Relaxed surfaces of Al2GeS (I-42d)

Miller indices refer to the conventional cell with roughly a = 5.6 Å, c = 11.4 Å. A slab's termination, or an adsorbate's site, needn't be the most stable one. Unless it was free, the lattice is the bulk crystal's, which may come from another functional.

A (102) slab with H added as an adsorbate (16 Al, 8 Ge, 1 H and 8 S atoms, net moment 1 μB), relaxed in r2SCAN+rVV10 with the first 16 atoms held:
33
Lattice="5.5482 0 0 0 15.8306 0 0 0 19.8633" pbc="T T F"
Ge 2.91 5.961 5.224
Ge 2.905 9.842 5.198
S 2.678 13.881 5.721
S 2.712 2.035 5.813
Al 1.662 7.951 6.129
Al 1.626 11.679 6.135
Al 1.704 0.012 6.293
Al 1.743 4.174 6.322
Al 3.944 9.846 7.442
Al 3.896 6.031 7.502
Al 4.071 13.784 7.565
Ge 5.338 0.016 7.669
Al 4.069 2.069 7.737
S 5.435 4.017 7.763
S 5.419 7.917 7.763
Ge 5.406 11.79 7.756
Al 1.26 0.076 9.647
Ge 2.597 6.014 9.603
S 2.609 9.973 9.6
S 2.656 13.877 9.614
Ge 2.7 2.012 9.731
Al 1.283 3.953 9.795
Al 1.192 8.004 9.834
Al 1.128 11.915 9.849
Al 4.518 13.795 11.057
Al 4.359 5.813 11.228
Al 4.378 10.161 11.173
S 5.489 15.809 11.558
Al 4.127 1.947 11.684
S 5.496 3.905 11.676
Ge 5.232 7.985 11.826
Ge 0.145 11.987 12.142
H 3.576 1.884 13.164

A (102) slab with H added as an adsorbate (16 Al, 8 Ge, 1 H and 8 S atoms), relaxed in r2SCAN+rVV10 with the first 16 atoms held:
33
Lattice="5.5482 0 0 0 15.8306 0 0 0 19.8633" pbc="T T F"
Ge 2.91 5.961 5.224
Ge 2.905 9.842 5.198
S 2.678 13.881 5.721
S 2.712 2.035 5.813
Al 1.662 7.951 6.129
Al 1.626 11.679 6.135
Al 1.704 0.012 6.293
Al 1.743 4.174 6.322
Al 3.944 9.846 7.442
Al 3.896 6.031 7.502
Al 4.071 13.784 7.565
Ge 5.338 0.016 7.669
Al 4.069 2.069 7.737
S 5.435 4.017 7.763
S 5.419 7.917 7.763
Ge 5.406 11.79 7.756
Ge 2.625 6.025 9.608
S 2.645 9.972 9.608
S 2.68 13.842 9.614
Al 1.281 15.807 9.641
Ge 2.605 1.993 9.743
Al 1.295 4.012 9.771
Al 1.223 8.01 9.771
Al 1.104 11.891 9.859
Al 4.725 1.962 10.822
Al 4.56 13.764 11.007
Al 4.386 10.198 11.19
Al 4.329 5.888 11.263
S 5.532 15.781 11.627
S 5.516 3.965 11.7
Ge 5.291 8.032 11.795
Ge 0.171 12.003 12.176
H 0.866 8.162 12.839

A (102) slab with H added as an adsorbate (16 Al, 8 Ge, 1 H and 8 S atoms), relaxed in r2SCAN+rVV10 with the first 16 atoms held:
33
Lattice="5.5482 0 0 0 15.8306 0 0 0 19.8633" pbc="T T F"
Ge 2.91 5.961 5.224
Ge 2.905 9.842 5.198
S 2.678 13.881 5.721
S 2.712 2.035 5.813
Al 1.662 7.951 6.129
Al 1.626 11.679 6.135
Al 1.704 0.012 6.293
Al 1.743 4.174 6.322
Al 3.944 9.846 7.442
Al 3.896 6.031 7.502
Al 4.071 13.784 7.565
Ge 5.338 0.016 7.669
Al 4.069 2.069 7.737
S 5.435 4.017 7.763
S 5.419 7.917 7.763
Ge 5.406 11.79 7.756
Ge 2.645 6.027 9.62
S 2.68 9.869 9.587
S 2.667 13.861 9.599
Ge 2.572 1.969 9.688
Al 1.243 15.781 9.654
Al 1.301 4.03 9.778
Al 1.287 11.824 9.757
Al 1.148 7.946 9.875
Al 4.685 13.964 10.736
Al 4.517 2.029 11.023
Al 4.422 6.109 11.228
Al 4.36 9.669 11.262
S 5.518 0.069 11.687
S 5.478 3.978 11.655
Ge 5.364 11.872 11.736
Ge 0.201 7.92 12.182
H 0.54 11.996 13.081

A (102) slab with H added as an adsorbate (16 Al, 8 Ge, 1 H and 8 S atoms), relaxed in r2SCAN+rVV10 with the first 16 atoms held:
33
Lattice="5.5482 0 0 0 15.8306 0 0 0 19.8633" pbc="T T F"
Ge 2.91 5.961 5.224
Ge 2.905 9.842 5.198
S 2.678 13.881 5.721
S 2.712 2.035 5.813
Al 1.662 7.951 6.129
Al 1.626 11.679 6.135
Al 1.704 0.012 6.293
Al 1.743 4.174 6.322
Al 3.944 9.846 7.442
Al 3.896 6.031 7.502
Al 4.071 13.784 7.565
Ge 5.338 0.016 7.669
Al 4.069 2.069 7.737
S 5.435 4.017 7.763
S 5.419 7.917 7.763
Ge 5.406 11.79 7.756
S 2.716 9.925 9.593
S 2.706 13.821 9.603
Al 1.302 15.766 9.608
Ge 2.584 1.975 9.709
Ge 2.58 6.108 9.654
Al 1.335 4.037 9.779
Al 1.134 8.115 9.806
Al 1.171 11.85 9.847
Al 4.612 1.892 10.909
Al 4.663 9.993 10.987
Al 4.581 13.626 11.015
Al 4.435 5.962 11.171
S 5.476 3.899 11.625
S 5.536 15.709 11.574
H 4.245 8.661 12.086
Ge 0.193 7.851 12.168
Ge 0.222 11.867 12.17

A (102) slab with H added as an adsorbate (16 Al, 8 Ge, 1 H and 8 S atoms, net moment 0.3 μB), relaxed in r2SCAN+rVV10 with the first 16 atoms held:
33
Lattice="5.5482 0 0 0 15.8306 0 0 0 19.8633" pbc="T T F"
Ge 2.91 5.961 5.224
Ge 2.905 9.842 5.198
S 2.678 13.881 5.721
S 2.712 2.035 5.813
Al 1.662 7.951 6.129
Al 1.626 11.679 6.135
Al 1.704 0.012 6.293
Al 1.743 4.174 6.322
Al 3.944 9.846 7.442
Al 3.896 6.031 7.502
Al 4.071 13.784 7.565
Ge 5.338 0.016 7.669
Al 4.069 2.069 7.737
S 5.435 4.017 7.763
S 5.419 7.917 7.763
Ge 5.406 11.79 7.756
Ge 2.579 6.103 9.648
S 2.716 9.924 9.59
S 2.71 13.824 9.601
Al 1.3 15.778 9.622
Ge 2.596 1.984 9.723
Al 1.32 4.033 9.788
Al 1.129 8.113 9.814
Al 1.178 11.853 9.843
Al 4.681 1.913 10.85
Al 4.664 10.002 10.979
Al 4.584 13.637 11.017
Al 4.432 5.969 11.174
S 5.48 3.926 11.644
S 5.539 15.707 11.577
H 4.249 8.681 12.093
Ge 0.189 7.856 12.171
Ge 0.23 11.871 12.16

A (102) slab (16 Al, 8 Ge and 8 S atoms), relaxed in r2SCAN+rVV10 with the first 16 atoms held:
32
Lattice="5.5482 0 0 0 15.8306 0 0 0 19.8633" pbc="T T F"
Ge 2.91 5.961 5.224
Ge 2.905 9.842 5.198
S 2.678 13.881 5.721
S 2.712 2.035 5.813
Al 1.662 7.951 6.129
Al 1.626 11.679 6.135
Al 1.704 0.012 6.293
Al 1.743 4.174 6.322
Al 3.944 9.846 7.442
Al 3.896 6.031 7.502
Al 4.071 13.784 7.565
Ge 5.338 0.016 7.669
Al 4.069 2.069 7.737
S 5.435 4.017 7.763
S 5.419 7.917 7.763
Ge 5.406 11.79 7.756
Ge 2.633 6.056 9.607
S 2.647 9.93 9.599
S 2.661 13.833 9.602
Al 1.294 15.78 9.628
Ge 2.565 2.004 9.693
Al 1.295 4.063 9.798
Al 1.17 8.003 9.913
Al 1.125 11.819 9.862
Al 4.515 13.675 11.049
Al 4.475 2.008 11.073
Al 4.402 6.172 11.227
Al 4.439 9.896 11.235
S 5.483 15.815 11.55
S 5.452 3.968 11.644
Ge 0.137 11.887 12.137
Ge 0.137 8.006 12.162
